Relaxed surfaces of Th2NiC (Cmcm)

Miller indices refer to the conventional cell with roughly a = 3.8 Å, b = 22.0 Å, c = 4.0 Å. A slab's termination, or an adsorbate's site, needn't be the most stable one. Unless it was free, the lattice is the bulk crystal's, which may come from another functional.

A (010) slab (2 C, 2 Ni and 4 Th atoms), relaxed in r2SCAN with the first 4 atoms held:
8
Lattice="3.8056 0 0 0 3.8782 0 0 0 24.008" pbc="T T F"
C 1.903 0.97 10.402
Th 0 2.909 10.366
Th 1.903 0.97 12.938
Ni 0 2.909 13.718
Th 1.903 0.97 7.869
C 0 2.909 7.987
Ni 0 0.97 15.494
Th 1.903 2.909 16.025

A (111) slab (8 C, 8 Ni and 16 Th atoms), relaxed in r2SCAN:
32
Lattice="5.4335 0 0 1.3327 11.0076 0 0 0 24.8446" pbc="T T F"
Th 3.342 1.895 7.961
Ni 0.625 1.132 8.076
Th 0.67 4.371 8.402
C 3.351 4.277 8.452
Th 3.383 6.818 8.65
C 6.142 6.866 8.716
Th 6.089 9.372 8.735
Ni 3.36 10.198 8.931
Ni 3.444 0.727 10.427
Th 0.698 1.475 10.68
C 0.678 4.057 10.814
Th 3.405 4.042 10.997
C 3.412 6.638 11.073
Th 6.132 6.593 11.26
Th 3.453 9.14 11.51
Ni 6.161 9.898 11.535
Ni 0.708 0.439 13.309
Th 3.416 1.197 13.335
Th 0.737 3.744 13.585
C 3.457 3.7 13.771
Th 3.464 6.295 13.847
C 6.191 6.28 14.031
Th 6.171 8.862 14.165
Ni 3.425 9.61 14.417
Ni 3.509 0.139 15.914
Th 0.78 0.965 16.109
C 0.727 3.471 16.129
Th 3.486 3.519 16.195
Th 0.766 5.966 16.443
C 3.518 6.06 16.393
Ni 6.244 9.206 16.768
Th 3.527 8.442 16.884

A (101) slab (16 C, 16 Ni and 32 Th atoms), relaxed in r2SCAN:
64
Lattice="5.4335 0 0 0 21.847 0 0 0 25.1269" pbc="T T F"
Th 3.281 1.739 7.902
Th 0.564 9.185 7.902
Ni 0.572 1.004 8.102
Th 0.592 4.233 8.128
Th 3.309 6.69 8.128
Ni 3.289 9.919 8.102
C 3.294 4.159 8.18
C 0.577 6.764 8.18
Th 2.079 12.592 8.986
Th 4.796 20.179 8.986
Ni 4.762 11.757 9.114
Ni 2.045 21.013 9.114
C 2.129 15.093 9.22
Th 4.832 15.154 9.151
Th 2.115 17.617 9.151
C 4.846 17.677 9.22
Ni 3.427 0.835 10.474
Ni 0.711 10.089 10.474
C 0.61 4.179 10.556
C 3.327 6.745 10.556
Th 0.661 1.606 10.672
Th 3.337 4.179 10.741
Th 0.621 6.745 10.741
Th 3.378 9.317 10.672
C 4.853 15.08 11.591
C 2.136 17.691 11.591
Ni 2.138 11.798 11.741
Ni 4.855 20.973 11.741
Th 4.876 12.537 11.772
Th 2.142 15.1 11.767
Th 4.859 17.67 11.767
Th 2.159 20.234 11.772
Ni 0.682 0.874 13.386
Th 3.377 1.613 13.355
Th 0.677 4.176 13.36
Th 3.394 6.747 13.36
Th 0.66 9.31 13.355
Ni 3.398 10.049 13.386
C 3.4 4.156 13.536
C 0.684 6.767 13.536
Th 4.916 15.102 14.386
Th 2.199 17.668 14.386
Th 2.158 12.53 14.455
Th 4.875 20.241 14.455
C 2.209 15.102 14.571
C 4.926 17.668 14.571
Ni 4.826 11.758 14.653
Ni 2.109 21.012 14.653
C 0.69 4.17 15.907
C 3.407 6.754 15.907
Ni 3.491 0.834 16.013
Th 3.421 4.23 15.975
Th 0.704 6.693 15.975
Ni 0.775 10.09 16.013
Th 0.741 1.668 16.14
Th 3.457 9.255 16.14
C 4.959 15.083 16.947
C 2.242 17.688 16.947
Ni 2.248 11.928 17.025
Th 2.227 15.157 16.998
Th 4.944 17.614 16.998
Ni 4.964 20.843 17.025
Th 4.972 12.662 17.225
Th 2.255 20.108 17.225

A (150) slab (16 C, 16 Ni and 32 Th atoms), relaxed in r2SCAN with the first 28 atoms held:
64
Lattice="7.7564 0 0 0 14.4858 0 0 0 26.8311" pbc="T T F"
Ni 0.97 12.595 11.423
Ni 4.848 12.595 11.423
Th 0.97 1.229 11.616
Th 4.848 1.229 11.616
Th 2.909 4.418 11.871
Th 6.787 4.418 11.871
Th 0.97 7.568 12.091
Th 4.848 7.568 12.091
Th 2.909 10.757 12.345
Th 6.787 10.757 12.345
Ni 2.909 13.877 12.539
Ni 6.787 13.877 12.539
C 0.97 3.141 13.282
C 4.848 3.141 13.282
C 2.909 6.346 13.549
C 6.787 6.346 13.549
Ni 0.97 10.096 14.292
Ni 4.848 10.096 14.292
Th 0.97 13.216 14.486
Th 4.848 13.216 14.486
Th 2.909 1.919 14.741
Th 6.787 1.919 14.741
Th 0.97 5.069 14.96
Th 4.848 5.069 14.96
Th 2.909 8.258 15.215
Th 6.787 8.258 15.215
Ni 2.909 11.378 15.409
Ni 6.787 11.378 15.409
Th 0.97 3.762 8.743
Th 4.848 3.762 8.743
Ni 0.97 0.966 8.835
Ni 4.848 0.966 8.835
Th 2.909 6.769 9.148
Th 6.787 6.769 9.148
Th 0.97 9.706 9.181
Th 4.848 9.706 9.181
Th 2.909 13.36 9.287
Th 6.787 13.36 9.287
C 0.97 11.931 9.596
C 4.848 11.931 9.596
Ni 2.909 2.055 9.672
Ni 6.787 2.055 9.672
C 0.97 5.582 10.336
C 4.848 5.582 10.336
C 2.909 8.798 10.57
C 6.787 8.798 10.57
C 0.97 0.689 16.261
C 4.848 0.689 16.261
C 2.909 3.904 16.495
C 6.787 3.904 16.495
Ni 0.97 7.432 17.159
Ni 4.848 7.432 17.159
C 2.909 12.042 17.235
C 6.787 12.042 17.235
Th 0.97 10.613 17.544
Th 4.848 10.613 17.544
Th 2.909 14.267 17.65
Th 6.787 14.267 17.65
Th 0.97 2.718 17.683
Th 4.848 2.718 17.683
Ni 2.909 8.521 17.996
Ni 6.787 8.521 17.996
Th 2.909 5.725 18.088
Th 6.787 5.725 18.088
